Relaxed crystal structures

AlMo4S8 (F-43m), relaxed in PBE:
{"group": "F-43m", "cell": {"a": 9.801}, "sites": [["Al", "4a", 0, 0, 0], ["Mo", "16e", 0.3978, 0.3978, 0.3978], ["S", "16e", 0.1347, 0.1347, 0.1347], ["S", "16e", 0.6334, 0.6334, 0.6334]]}

MoAlB (Cmcm), relaxed in PBE:
{"group": "Cmcm", "cell": {"a": 3.219, "b": 14.034, "c": 3.111}, "sites": [["Mo", "4c", 0, 0.4109, 0.25], ["Al", "4c", 0, 0.1985, 0.25], ["B", "4c", 0, 0.0332, 0.25]]}

Sc2Ir5AlB2 (P4/mbm), relaxed in PBE:
{"group": "P4/mbm", "cell": {"a": 9.438, "c": 3.026}, "sites": [["Sc", "4g", 0.3236, 0.8236, 0], ["Al", "2a", 0, 0, 0], ["Ir", "2c", 0, 0.5, 0.5], ["Ir", "8j", 0.2159, 0.0696, 0.5], ["B", "4g", 0.1244, 0.6244, 0]]}

Ta2Os5AlB2 (P4/mbm), relaxed in PBE:
{"group": "P4/mbm", "cell": {"a": 9.372, "c": 2.998}, "sites": [["Ta", "4g", 0.3221, 0.8221, 0], ["Al", "2a", 0, 0, 0], ["Os", "2c", 0, 0.5, 0.5], ["Os", "8j", 0.2145, 0.068, 0.5], ["B", "4g", 0.1249, 0.6249, 0]]}

Ru2TaAl (Fm-3m), relaxed in PBE:
{"group": "Fm-3m", "cell": {"a": 6.183}, "sites": [["Al", "4a", 0, 0, 0], ["Ta", "4b", 0.5, 0.5, 0.5], ["Ru", "8c", 0.25, 0.25, 0.25]]}

WAlB (Cmcm), relaxed in PBE:
{"group": "Cmcm", "cell": {"a": 3.221, "b": 13.994, "c": 3.121}, "sites": [["W", "4c", 0, 0.4098, 0.25], ["Al", "4c", 0, 0.1999, 0.25], ["B", "4c", 0, 0.034, 0.25]]}

Ta5Os2Al (I4/mmm), relaxed in PBE:
{"group": "I4/mmm", "cell": {"a": 9.07, "c": 6.509}, "sites": [["Al", "4d", 0, 0.5, 0.25], ["Ta", "4e", 0, 0, 0.2366], ["Ta", "8f", 0.25, 0.25, 0.25], ["Os", "8i", 0.2518, 0, 0], ["Ta", "8j", 0.2519, 0.5, 0]]}

Ta3Os (I4/mmm), relaxed in PBE:
{"group": "I4/mmm", "cell": {"a": 9.147, "c": 6.508}, "sites": [["Ta", "4d", 0, 0.5, 0.25], ["Ta", "4e", 0, 0, 0.2437], ["Ta", "8f", 0.25, 0.25, 0.25], ["Os", "8i", 0.2511, 0, 0], ["Ta", "8j", 0.2518, 0.5, 0]]}

Ti2MoAl (Fm-3m), relaxed in PBE:
{"group": "Fm-3m", "cell": {"a": 6.354}, "sites": [["Al", "4a", 0, 0, 0], ["Mo", "4b", 0.5, 0.5, 0.5], ["Ti", "8c", 0.25, 0.25, 0.25]]}

Ta3W4Al (I4/mmm), relaxed in PBE:
{"group": "I4/mmm", "cell": {"a": 9.059, "c": 6.555}, "sites": [["Al", "4d", 0, 0.5, 0.25], ["Ta", "4e", 0, 0, 0.2416], ["W", "8f", 0.25, 0.25, 0.25], ["W", "8i", 0.2508, 0, 0], ["Ta", "8j", 0.249, 0.5, 0]]}

Ta3W4Al (Imm2), relaxed in PBE:
{"group": "Imm2", "cell": {"a": 9.101, "b": 9.145, "c": 6.443}, "sites": [["Al", "2a", 0, 0, 0.2358], ["Ta", "2a", 0, 0, 0.7638], ["Al", "2b", 0, 0.5, 0.25], ["Ta", "2b", 0, 0.5, 0.7529], ["W", "8e", 0.2431, 0.2503, 0.2477], ["W", "4c", 0.2526, 0, 0.0006], ["W", "4d", 0, 0.2516, -0.0055], ["Ta", "4c", 0.2472, 0, 0.5007], ["Ta", "4d", 0, 0.2486, 0.5054]]}

W2Os5AlB2 (P4/mbm), relaxed in PBE:
{"group": "P4/mbm", "cell": {"a": 9.386, "c": 2.912}, "sites": [["W", "4g", 0.3208, 0.8208, 0], ["Al", "2a", 0, 0, 0], ["Os", "2c", 0, 0.5, 0.5], ["Os", "8j", 0.215, 0.0658, 0.5], ["B", "4g", 0.1252, 0.6252, 0]]}

V2Os5AlB2 (P4/mbm), relaxed in PBE:
{"group": "P4/mbm", "cell": {"a": 9.248, "c": 2.921}, "sites": [["V", "4g", 0.3229, 0.8229, 0], ["Al", "2a", 0, 0, 0], ["Os", "2c", 0, 0.5, 0.5], ["Os", "8j", 0.2128, 0.0699, 0.5], ["B", "4g", 0.1261, 0.6261, 0]]}

Hf2Ir5AlB2 (P4/mbm), relaxed in PBE:
{"group": "P4/mbm", "cell": {"a": 9.214, "c": 3.254}, "sites": [["Hf", "4g", 0.3234, 0.8234, 0], ["Al", "2a", 0, 0, 0], ["Ir", "2c", 0, 0.5, 0.5], ["Ir", "8j", 0.2156, 0.0705, 0.5], ["B", "4g", 0.1227, 0.6227, 0]]}

Zr2Ir5AlB2 (P4/mbm), relaxed in PBE:
{"group": "P4/mbm", "cell": {"a": 9.284, "c": 3.224}, "sites": [["Zr", "4g", 0.3235, 0.8235, 0], ["Al", "2a", 0, 0, 0], ["Ir", "2c", 0, 0.5, 0.5], ["Ir", "8j", 0.2162, 0.0697, 0.5], ["B", "4g", 0.1225, 0.6225, 0]]}

Ta2Ru5AlB2 (P4/mbm), relaxed in PBE:
{"group": "P4/mbm", "cell": {"a": 9.271, "c": 3.002}, "sites": [["Ta", "4g", 0.323, 0.823, 0], ["Al", "2a", 0, 0, 0], ["Ru", "2c", 0, 0.5, 0.5], ["Ru", "8j", 0.2151, 0.0691, 0.5], ["B", "4g", 0.125, 0.625, 0]]}

Hf2Rh5AlB2 (P4/mbm), relaxed in PBE:
{"group": "P4/mbm", "cell": {"a": 9.198, "c": 3.196}, "sites": [["Hf", "4g", 0.3239, 0.8239, 0], ["Al", "2a", 0, 0, 0], ["Rh", "2c", 0, 0.5, 0.5], ["Rh", "8j", 0.2168, 0.0702, 0.5], ["B", "4g", 0.1229, 0.6229, 0]]}
